Relaxed surfaces of NiAgO2 (P21/m)

Miller indices refer to the conventional cell with roughly a = 5.4 Å, b = 2.8 Å, c = 6.4 Å, beta = 100.9°. A slab's termination, or an adsorbate's site, needn't be the most stable one. Unless it was free, the lattice is the bulk crystal's, which may come from another functional.

A (100) slab (8 Ag, 8 Ni and 16 O atoms), relaxed in r2SCAN:
32
Lattice="2.8047 0 0 0 6.4777 0 0 0 33.4262" pbc="T T F"
O 2.104 2.575 7.266
Ni 0.701 1.469 7.732
Ag 2.104 4.619 7.683
O 2.104 0.235 8.029
O 0.701 1.731 9.744
Ni 2.104 0.525 10.06
Ag 0.701 3.824 10.152
O 0.701 5.901 10.577
O 2.104 3.399 12.41
Ni 0.701 2.299 12.935
Ag 2.104 5.478 12.874
O 2.104 1.098 13.287
O 0.701 2.658 14.936
Ni 2.104 1.458 15.29
Ag 0.701 4.76 15.344
O 0.701 0.36 15.819
O 2.104 4.33 17.608
Ni 0.701 3.232 18.136
Ag 2.104 6.409 18.082
O 2.104 2.032 18.49
O 0.701 3.593 20.139
Ni 2.104 2.392 20.491
Ag 0.701 5.69 20.552
O 0.701 1.292 21.016
O 2.104 5.267 22.85
Ag 2.104 0.867 23.274
Ni 0.701 4.166 23.366
O 2.104 2.96 23.683
O 0.701 4.456 25.397
Ag 0.701 0.072 25.744
Ni 2.104 3.221 25.694
O 0.701 2.116 26.16

A (011) slab (20 Ag, 20 Ni and 40 O atoms, net moment 2.7 μB), relaxed in r2SCAN:
80
Lattice="7.0588 0 0 1.7218 10.4337 0 0 0 27.0748" pbc="T T F"
O 3.883 3.397 7.58
O 4.697 8.546 7.591
O 1.69 0.613 7.924
O 2.592 5.861 7.928
Ag 5.774 3.906 8.109
Ag 6.593 9.11 8.095
Ni 3.241 9.262 8.249
Ni 2.432 4.076 8.257
Ag 3.643 1.195 8.666
Ag 4.537 6.425 8.663
Ni 7.181 1.085 8.838
O 7.69 4.372 8.788
Ni 8.073 6.317 8.843
O 8.508 9.569 8.788
O 5.545 1.711 9.594
O 6.42 6.911 9.591
O 2.54 3.31 9.946
O 3.37 8.52 9.937
Ni 0.996 4.038 10.633
Ag 4.488 3.983 10.586
Ni 1.828 9.244 10.633
Ag 5.322 9.199 10.585
O 0.558 0.777 10.716
O 1.439 6.011 10.716
Ag 2.492 1.288 11.381
Ni 5.938 1.276 11.362
O 6.399 4.527 11.363
Ag 3.374 6.512 11.381
Ni 6.814 6.493 11.366
O 7.235 9.742 11.364
O 4.369 1.91 12.137
O 5.247 7.122 12.14
O 1.37 3.607 12.396
O 2.21 8.823 12.397
Ag 3.289 4.218 13.138
Ag 4.131 9.432 13.14
O 6.413 1.034 13.171
Ni 6.877 4.265 13.165
O 7.292 6.248 13.173
Ni 7.721 9.487 13.164
Ni 4.758 1.504 13.91
Ag 1.288 1.551 13.937
O 5.223 4.734 13.904
Ni 5.637 6.715 13.911
Ag 2.168 6.771 13.934
O 6.065 9.954 13.901
O 3.207 2.162 14.679
O 4.088 7.379 14.678
O 7.266 3.859 14.937
O 8.11 9.081 14.934
O 5.236 1.241 15.712
Ag 2.085 4.481 15.694
Ni 5.698 4.492 15.712
O 6.122 6.461 15.711
Ag 2.925 9.69 15.694
Ni 6.543 9.71 15.708
Ni 3.58 1.731 16.442
O 4.018 4.992 16.359
Ni 4.471 6.958 16.441
O 4.859 10.191 16.358
Ag 7.147 1.785 16.489
Ag 8.035 7.003 16.489
O 2.037 2.459 17.129
O 2.928 7.682 17.138
O 6.09 4.057 17.481
O 6.937 9.292 17.483
Ni 4.455 4.683 18.237
Ni 5.284 9.885 18.232
O 3.945 1.396 18.287
O 4.849 6.633 18.286
Ag 0.933 4.574 18.408
Ag 1.761 9.778 18.412
Ni 2.144 1.693 18.817
Ni 3.057 6.94 18.826
Ag 5.861 1.862 18.965
Ag 6.764 7.092 18.98
O 3.707 10.341 19.147
O 2.887 5.156 19.15
O 0.694 2.371 19.494
O 1.602 7.656 19.484

A (111) slab (20 Ag, 20 Ni and 40 O atoms), relaxed in r2SCAN:
80
Lattice="7.0588 0 0 -0.507 11.9597 0 0 0 24.7489" pbc="T T F"
O 2.638 4.782 7.14
O 2.385 10.762 7.14
O 3.857 2.289 7.738
Ag 4.545 5.582 7.679
O 3.604 8.269 7.738
Ag 4.291 11.561 7.679
Ni 1.026 5.556 7.768
Ni 0.773 11.535 7.768
Ag 5.796 2.91 8.037
Ag 5.542 8.89 8.037
Ni 2.455 3.246 8.107
Ni 2.202 9.226 8.107
O 6.686 0.474 8.174
O 6.432 6.454 8.174
O 0.643 3.737 8.46
O 0.39 9.717 8.46
O 1.705 0.019 9.61
O 1.451 5.998 9.61
Ni 0.022 0.736 9.983
Ag 3.629 0.814 9.956
O 2.551 3.198 9.961
Ni -0.232 6.716 9.983
Ag 3.375 6.794 9.956
O 2.298 9.178 9.961
Ni 1.001 4.143 10.284
Ag 4.493 4.082 10.273
Ni 0.748 10.123 10.284
Ag 4.239 10.062 10.273
O 5.521 1.629 10.444
O 5.268 7.609 10.444
O 6.4 4.895 10.74
O 6.146 10.874 10.74
O 0.486 1.183 11.753
O 0.233 7.163 11.753
O 1.351 4.415 12.08
O 1.098 10.395 12.08
Ni 5.888 1.913 12.239
Ag 2.42 1.965 12.25
Ag 2.167 7.945 12.25
Ni 5.635 7.893 12.239
Ni -0.197 5.335 12.51
Ag 3.271 5.283 12.499
Ni -0.451 11.315 12.51
Ag 3.017 11.263 12.499
O 4.34 2.833 12.669
O 4.086 8.812 12.669
O 5.458 0.085 12.996
O 5.205 6.065 12.996
O 6.35 2.354 14.009
O 6.096 8.333 14.009
O 0.169 5.619 14.305
O -0.084 11.599 14.305
Ni 4.69 3.105 14.465
Ag 1.198 3.166 14.476
Ag 0.945 9.146 14.476
Ni 4.436 9.085 14.465
Ag 2.316 0.454 14.793
Ni 5.923 0.532 14.766
O 3.14 4.05 14.788
Ag 2.062 6.434 14.793
Ni 5.669 6.512 14.766
O 2.886 10.03 14.788
O 4.239 1.25 15.139
O 3.986 7.229 15.139
O 5.048 3.511 16.288
O 4.794 9.491 16.288
O 6.317 0.794 16.575
Ni 3.236 4.002 16.641
O 6.064 6.774 16.575
Ni 2.982 9.982 16.641
Ag -0.105 4.338 16.712
Ag -0.358 10.318 16.712
Ni 4.665 1.693 16.981
O 1.834 4.959 17.011
Ni 4.411 7.672 16.981
O 1.58 10.939 17.011
Ag 1.146 1.666 17.07
Ag 0.893 7.646 17.07
O 3.052 2.466 17.609
O 2.799 8.446 17.609

A (30-2) slab (16 Ag, 16 Ni and 32 O atoms, net moment 0.4 μB), relaxed in r2SCAN with the first 24 atoms held:
64
Lattice="2.8047 0 0 0 20.4094 0 0 0 27.8705" pbc="T T F"
O 2.104 9.046 12.003
Ag 2.104 0.028 12.23
O 0.701 14.543 12.155
Ag 0.701 5.577 12.338
Ni 0.701 10.258 12.309
Ni 2.104 15.757 12.258
O 2.104 11.472 12.413
O 0.701 16.97 12.564
O 2.104 1.627 13.655
O 0.701 7.124 13.806
Ni 2.104 8.338 13.91
Ag 2.104 13.019 13.881
Ni 0.701 2.84 13.96
Ag 0.701 18.568 13.989
O 2.104 4.054 14.064
O 0.701 9.551 14.216
O 2.104 14.618 15.306
Ag 2.104 5.601 15.533
O 0.701 20.115 15.458
Ni 2.104 0.92 15.562
Ag 0.701 11.149 15.641
Ni 0.701 15.831 15.612
O 2.104 17.045 15.716
O 0.701 2.132 15.867
O 2.442 9.991 7.48
O 0.616 15.897 7.741
Ag 2.322 7.998 7.967
Ni 1.045 10.951 8.142
Ag 0.158 13.949 8.269
Ni 2.033 16.931 8.332
O 2.145 3.68 8.561
Ni 0.744 4.85 8.849
O 2.449 11.955 8.816
O 0.636 18.103 8.782
O 2.152 6.107 8.935
Ag 0.682 20.275 9.212
O 0.733 1.691 10.302
O 2.067 16.443 10.337
Ni 2.137 2.905 10.392
Ag 2.097 7.438 10.649
Ag 1.612 13.081 10.686
Ni 0.665 17.646 10.697
O 0.734 4.123 10.765
O 2.07 18.822 10.97
O 0.667 12.766 16.9
O 2.136 7.054 17.106
Ag 0.695 3.74 17.222
Ni 2.068 13.941 17.174
Ag 0.209 18.507 17.185
Ni 0.735 8.273 17.479
O 0.665 15.145 17.534
O 2.136 9.486 17.569
Ag 2.085 11.313 18.658
O 0.749 5.071 18.935
Ni 2.146 6.327 19.021
O 2.038 13.484 19.088
O 1.046 19.632 19.054
O 0.743 7.498 19.31
Ni 0.631 14.657 19.538
Ag 1.56 17.638 19.602
Ni 2.447 0.227 19.729
Ag 0.92 3.18 19.904
O 2.018 15.691 20.13
O 1.04 1.187 20.39

A (11-1) slab (20 Ag, 20 Ni and 40 O atoms), relaxed in r2SCAN:
80
Lattice="7.0588 0 0 -3.1082 11.2998 0 0 0 26.2243" pbc="T T F"
O 2.831 3.082 7.686
O -2.252 8.732 7.686
O 4.935 4.517 7.788
O -0.149 10.166 7.788
Ag 4.806 2.273 7.984
Ag -0.278 7.923 7.984
Ni 1.435 2.071 8.087
Ni 3.41 7.721 8.087
O -0.294 1.901 8.647
Ni 3.341 4.606 8.638
Ag -0.274 4.796 8.616
O 1.681 7.551 8.647
Ni -1.742 10.256 8.638
Ag 1.701 10.446 8.616
O 1.734 0.653 9.382
O 3.709 6.303 9.382
O 1.638 4.807 9.481
O 3.613 10.457 9.481
Ni 0.068 0.977 10.214
Ni 2.043 6.627 10.214
Ag 3.649 1.114 10.287
O 3.657 3.563 10.294
Ag -1.434 6.764 10.287
O -1.426 9.213 10.294
Ni 2.085 3.947 11.113
Ag 5.575 3.911 11.074
Ag 0.491 9.56 11.074
Ni 4.06 9.597 11.113
O 5.595 1.39 11.169
O 0.512 7.04 11.169
O 0.534 0.147 11.829
O 2.509 5.797 11.829
O 0.419 4.173 11.953
O 2.394 9.823 11.953
O 2.426 2.925 12.615
O 4.402 8.575 12.615
Ag 2.459 0.422 12.72
Ni 5.936 0.366 12.676
Ni 0.852 6.016 12.676
Ag 4.434 6.072 12.72
Ag 4.347 3.222 13.504
Ni 0.869 3.279 13.548
Ag -0.737 8.872 13.504
Ni 2.845 8.929 13.548
O 4.379 0.719 13.609
O -0.705 6.369 13.609
O 1.303 5.121 14.271
O 3.278 10.771 14.272
O -0.787 3.498 14.396
O 1.188 9.148 14.396
O 1.21 2.254 15.055
Ni -0.363 5.348 15.111
O 3.186 7.904 15.055
Ni 1.612 10.997 15.111
Ag 3.206 5.384 15.15
Ag -1.878 11.034 15.15
O 3.148 0.082 15.93
Ag 3.156 2.53 15.937
O 5.123 5.732 15.93
Ag -1.928 8.18 15.937
Ni -0.321 2.667 16.01
Ni 1.654 8.317 16.01
O 0.084 4.487 16.743
O 2.059 10.137 16.743
O 5.071 2.991 16.842
O -0.012 8.641 16.842
O 0.041 1.743 17.578
Ag 1.996 4.498 17.608
Ni 5.439 4.689 17.586
O 2.016 7.393 17.578
Ag 3.971 10.148 17.608
Ni 0.356 10.338 17.586
Ni 5.371 1.574 18.137
Ni 0.287 7.224 18.137
Ag 2 1.372 18.24
Ag 3.975 7.022 18.24
O 3.846 4.778 18.436
O -1.238 10.428 18.437
O 3.974 0.563 18.538
O -1.109 6.213 18.538

A (11-1) slab (20 Ag, 20 Ni and 40 O atoms), relaxed in r2SCAN:
80
Lattice="7.0588 0 0 -3.1082 11.2998 0 0 0 27.6593" pbc="T T F"
O 2.778 3.141 7.625
O -2.306 8.791 7.625
Ag 4.65 3.167 8.304
Ag -0.433 8.817 8.304
Ni 1.326 3.284 8.508
Ni 3.301 8.934 8.508
O 1.349 5.04 8.982
O 3.325 10.69 8.982
O -0.492 3.221 9.086
O 1.483 8.871 9.086
O 1.474 1.829 9.653
O 3.449 7.479 9.653
Ag 3.299 5.079 9.914
Ag -1.785 10.729 9.914
Ni -0.227 4.979 9.983
Ni 1.748 10.629 9.983
Ag 3.391 2.071 10.531
Ag -1.692 7.72 10.531
Ni -0.094 2.136 10.58
Ni 1.881 7.786 10.58
O 5.197 5.171 10.945
O 0.113 10.821 10.945
O 5.292 2.218 11.436
O 0.209 7.868 11.436
O 0.269 3.897 11.535
O 2.244 9.547 11.535
O 0.279 0.968 11.969
O 2.254 6.618 11.969
Ni 5.64 4.005 12.328
Ni 0.556 9.655 12.328
Ag 2.195 4.043 12.366
Ag 4.171 9.693 12.366
Ag 2.193 1.155 12.909
Ni 5.784 1.206 12.95
Ag 4.169 6.804 12.909
Ni 0.701 6.856 12.95
O 4.076 4.213 13.301
O -1.008 9.863 13.301
O 4.125 1.284 13.824
O 6.142 2.997 13.836
O -0.958 6.934 13.824
O 1.059 8.647 13.836
O 6.191 0.068 14.359
O 1.108 5.717 14.359
Ni 4.483 3.075 14.71
Ni -0.6 8.725 14.71
Ag 1.015 3.126 14.751
Ag 2.991 8.776 14.751
Ag 1.013 0.238 15.293
Ni 4.627 0.276 15.331
Ni -0.456 5.926 15.331
Ag 2.989 5.887 15.293
O 2.93 3.313 15.69
O -2.154 8.962 15.69
O 2.94 0.384 16.124
O 4.915 6.034 16.124
O 4.975 2.063 16.223
O -0.108 7.713 16.223
O -0.013 4.76 16.714
O 1.963 10.41 16.714
Ni 3.303 2.145 17.079
Ag -0.183 2.21 17.128
Ni -1.78 7.795 17.079
Ag 1.793 7.86 17.128
Ag 1.885 4.852 17.745
Ni 5.411 4.952 17.676
Ag 3.86 10.502 17.745
Ni 0.327 10.602 17.676
O 1.735 2.452 18.006
O 3.71 8.102 18.006
O 3.701 1.06 18.574
O -1.383 6.709 18.574
O 3.834 4.891 18.678
O -1.249 10.541 18.678
Ni 1.883 0.997 19.151
Ni 3.858 6.647 19.151
Ag 5.617 1.114 19.356
Ag 0.534 6.764 19.356
O 0.431 1.14 20.034
O 2.406 6.79 20.034

A (110) slab (20 Ag, 20 Ni and 40 O atoms), relaxed in r2SCAN:
80
Lattice="6.4777 0 0 1.8763 11.8225 0 0 0 26.628" pbc="T T F"
Ni 1.872 4.762 7.634
Ni 2.81 10.674 7.634
O 0.8 0.544 8.162
O 2.635 3.232 8.236
O 1.738 6.455 8.162
O 3.574 9.143 8.236
Ag 2.875 0.776 8.388
Ag 4.702 3.761 8.386
Ag 3.813 6.687 8.388
Ag 5.641 9.673 8.386
O 6.747 4.24 8.574
O 7.685 10.152 8.574
O 4.833 1.247 8.819
O 5.771 7.159 8.819
Ni 6.05 0.133 9.548
Ni 6.988 6.044 9.548
Ni 1.396 3.185 9.673
Ni 2.334 9.096 9.673
O 1.748 4.987 10.591
O 2.686 10.898 10.591
O 2.442 2.066 10.705
O 3.38 7.977 10.705
Ag 3.852 5.325 10.797
Ag 4.79 11.236 10.797
Ag 4.533 2.479 10.882
Ag 5.471 8.39 10.882
O 6.641 2.876 11.067
O 5.926 5.745 11.064
O 7.58 8.787 11.067
O 6.864 11.656 11.064
Ni 7.037 4.625 12.003
Ni 7.975 10.537 12.003
Ni 1.334 1.873 12.155
Ni 2.272 7.785 12.155
O 2.422 0.74 13.143
O 1.752 3.632 13.072
O 3.361 6.651 13.143
O 2.69 9.543 13.072
Ag 3.852 4.009 13.265
Ag 4.79 9.921 13.265
Ag 4.502 1.159 13.363
Ag 5.441 7.071 13.363
O 5.931 4.429 13.485
O 6.87 10.34 13.485
O 6.602 1.537 13.556
O 7.54 7.449 13.556
Ni 0.542 3.295 14.473
Ni 1.481 9.207 14.473
Ni 1.317 0.543 14.625
Ni 2.255 6.455 14.625
O 1.713 2.293 15.561
O 3.366 5.336 15.564
O 2.651 8.204 15.561
O 4.304 11.247 15.564
Ag 3.821 2.69 15.746
Ag 4.759 8.601 15.746
Ag 5.44 5.755 15.831
Ag 6.378 11.667 15.831
O 5.912 3.103 15.923
O 6.85 9.014 15.923
O 0.128 0.182 16.037
O 1.066 6.093 16.037
Ni 0.48 1.984 16.955
Ni 1.419 7.895 16.955
Ni 2.304 5.036 17.08
Ni 3.242 10.947 17.08
O 3.521 3.921 17.809
O 4.46 9.833 17.809
O 1.607 0.928 18.054
O 2.545 6.84 18.054
Ag 3.652 1.408 18.242
Ag 5.479 4.393 18.24
Ag 4.59 7.319 18.242
Ag 6.417 10.304 18.24
O 5.718 1.937 18.392
O 6.657 7.849 18.392
O 1.077 4.625 18.467
O 2.015 10.536 18.466
Ni 6.482 0.407 18.994
Ni 7.42 6.318 18.994

A (010) slab (16 Ag, 16 Ni and 32 O atoms), relaxed in r2SCAN:
64
Lattice="6.4777 0 0 1.8763 10.407 0 0 0 24.2164" pbc="T T F"
O 6.7 4.156 7.152
O 7.638 9.36 7.152
Ni 5.841 0.742 7.345
Ag 4.64 3.821 7.288
Ni 6.779 5.946 7.345
Ag 5.578 9.025 7.288
O 2.671 3.198 7.467
O 3.609 8.402 7.467
Ag 2.891 1.197 8.489
Ag 3.829 6.4 8.489
O 0.844 0.666 8.594
Ni 1.429 3.855 8.596
O 1.782 5.869 8.594
Ni 2.368 9.059 8.596
O 4.959 1.687 8.657
O 5.897 6.891 8.657
Ni 6.112 1.117 9.994
O 6.653 4.323 9.972
Ni 7.05 6.321 9.994
O 7.591 9.527 9.972
O 2.464 3.438 10.1
Ag 4.537 3.952 10.056
O 3.402 8.641 10.1
Ag 5.476 9.156 10.056
O 0.822 0.781 11.41
Ag 2.925 1.225 11.35
O 5.017 1.703 11.363
Ni 1.33 4.006 11.424
O 1.76 5.985 11.41
Ag 3.863 6.429 11.35
O 5.956 6.906 11.363
Ni 2.268 9.209 11.424
Ni 6.086 1.198 12.792
O 6.594 4.422 12.807
Ni 7.024 6.401 12.792
O 7.532 9.626 12.807
O 2.398 3.501 12.853
Ag 4.491 3.978 12.866
O 3.337 8.704 12.853
Ag 5.429 9.182 12.866
O 4.952 1.766 14.117
O 5.89 6.969 14.117
O 0.763 0.88 14.245
Ag 2.878 1.251 14.16
Ni 1.304 4.086 14.222
O 1.701 6.084 14.244
Ag 3.817 6.455 14.16
Ni 2.242 9.29 14.222
Ni 5.986 1.348 15.621
O 2.457 3.517 15.559
O 6.572 4.538 15.622
Ni 6.925 6.552 15.621
O 3.395 8.72 15.559
O 7.51 9.741 15.622
Ag 4.525 4.007 15.728
Ag 5.463 9.21 15.728
O 4.745 2.005 16.75
O 5.683 7.209 16.749
Ag 2.776 1.382 16.928
Ni 1.575 4.461 16.871
Ag 3.714 6.586 16.928
Ni 2.513 9.665 16.871
O 0.716 1.047 17.064
O 1.654 6.251 17.064

A (012) slab (20 Ag, 20 Ni and 40 O atoms, net moment 1.6 μB), relaxed in r2SCAN with the first 30 atoms held:
80
Lattice="8.5689 0 0 1.4184 10.4793 0 0 0 24.928" pbc="T T F"
O 0.132 0.939 10.394
O 0.841 6.179 10.394
Ni 6.876 1.324 10.626
O 7.31 4.549 10.624
Ni 7.585 6.564 10.626
O 8.019 9.788 10.624
O 5.129 1.89 10.903
O 5.838 7.13 10.903
Ag 3.885 4.228 11.411
Ag 4.595 9.468 11.411
Ag 1.721 1.508 11.712
Ag 2.43 6.748 11.712
O 9.046 3.846 12.22
O 9.756 9.086 12.22
O 6.865 1.188 12.5
Ni 7.299 4.412 12.498
O 7.574 6.427 12.5
Ni 8.008 9.652 12.498
Ni 5.04 1.573 12.731
O 5.474 4.797 12.729
Ni 5.749 6.813 12.731
O 6.183 10.037 12.729
O 3.293 2.139 13.009
O 4.002 7.379 13.009
Ag 2.049 4.477 13.517
Ag 2.759 9.716 13.517
Ag 8.453 1.757 13.818
Ag 9.163 6.997 13.818
O 7.21 4.095 14.326
O 7.919 9.334 14.326
Ag 4.419 1.135 7.203
O 5.063 9.516 7.56
Ag 5.95 7.523 7.703
O 4.184 3.167 7.927
O 1.884 1.49 8.143
O 2.625 5.293 8.215
Ag 8.739 8.35 8.153
Ni 2.434 3.461 8.317
Ni 3.357 9.902 8.3
O 1.405 10.028 8.408
Ni 0.847 5.758 8.498
Ni 8.669 1.641 8.58
O 0.525 3.674 8.563
O 7.649 6.573 8.678
O 6.891 1.804 8.868
Ag 5.781 3.853 9.175
Ag 6.478 9.678 9.206
Ag 4.186 6.252 9.497
Ag 3.482 1.33 9.726
O 3.078 9.001 10.015
O 2.278 3.443 10.309
Ni 1.339 9.52 10.332
Ni 0.551 4.035 10.415
O 4.997 1.368 14.602
Ni 5.462 4.672 14.602
O 5.735 6.668 14.615
Ni 6.17 9.832 14.575
O 3.638 5.076 14.747
O 4.351 10.22 14.742
Ni 3.179 1.75 14.845
Ni 3.917 7.083 14.827
O 2.209 7.754 14.999
O 1.463 2.429 15.13
Ag 8.808 4.771 15.645
Ag 9.471 9.769 15.847
Ag 6.569 1.573 15.948
Ag 7.239 7.254 15.989
O 6.088 9.465 16.347
O 5.324 4.481 16.439
Ni 4.401 9.991 16.645
O 3.101 1.434 16.686
Ni 3.6 5.02 16.67
O 3.796 6.922 16.69
Ni 1.956 7.148 16.74
Ni 1.264 1.618 16.785
O 1.815 5.331 17.017
O 8.926 7.725 17.038
O 2.661 10.297 17.092
O 8.149 1.973 17.241
Ag 7.012 3.78 17.457
